Computed properties of AuInI4 (I-4)

This crystal was modelled from AgInI4 (I-4; itself a constructed crystal) by replacing Ag by Au.

The geometry is from HSE06 (VASP, 450 eV cutoff) under symmetry constraints. Single-point runs followed with r2SCAN+rVV10 (VASP). Values from r2SCAN (VASP) and the machine-learned potential MACE-MPA-0 follow a separate relaxation.

Computing times, on virtual CPUs of a shared Intel Xeon server
Method | k-points | One run
HSE06 (VASP) | 3×3×3 | 6.6 min on 2 CPUs
r2SCAN (VASP) | 6×6×6 | 4 min on 2 CPUs
r2SCAN+rVV10 (VASP) | 6×6×6 | 13 min on 1 CPU
SCAN+rVV10 (VASP) | 6×6×6 | 3.3 min on 8 CPUs
PBE0 (VASP) | 3×3×3 | 6.8 min on 2 CPUs
MACE-MPA-0 | n/a | under 1 s on 1 CPU
One run is the wall time to compute the 6-atom cell from scratch, at fixed geometry with those k-points, plus any analysis of its bands, orbitals and charges, which differs between methods. Semilocal runs correct the energies, forces and stresses of HSE06 (VASP) for a coarse k-mesh, and a single run's time leaves them out.

Spin-orbit coupling is left out of the properties listed below, though the crystal holds I. The formation energy's elemental references include the I2 molecule. The HSE06 k-mesh is coarse, which can put its gap about 0.05 eV off.

Tetragonal, I-4 (No. 82), with a = 6.643 Å, c = 12.207 Å
Au 2a (0, 0, 0)
In 2d (1/2, 0, 1/4)
I 8g (0.260, 0.243, 0.1232)

In has 4 I at 2.75 Å; Au has 4 I at 2.80 Å.

At 0 K, PBEsol in the program VASP finds no imaginary vibration at the zone centre, though r2SCAN finds a vibration that is very soft or unstable.

Band gap (eV): HSE06 gives 2.62, r2SCAN gives 1.88, r2SCAN+rVV10 gives 1.96
Formation energy (eV/atom): HSE06 gives −0.529, r2SCAN gives −0.572, MACE-MPA-0 gives −0.510
Volume per atom (Å³): HSE06 gives 44.89, r2SCAN gives 41.89, MACE-MPA-0 gives 46.68
Bulk modulus (GPa): MACE-MPA-0 gives 3
Harmonic-mean electron mass (m_e): r2SCAN gives 0.390
Harmonic-mean hole mass (m_e): r2SCAN gives 0.95

In HSE06 the gap is direct; the valence edge is mainly I p and Au d; the conduction edge is mainly I p and In s. Local-orbital PBEsol+D3 in the program SIESTA disagrees on the volume per atom, giving 36.18 Å³. PBEsol in the program VASP disagrees on the harmonic-mean hole mass, giving 0.66 m_e.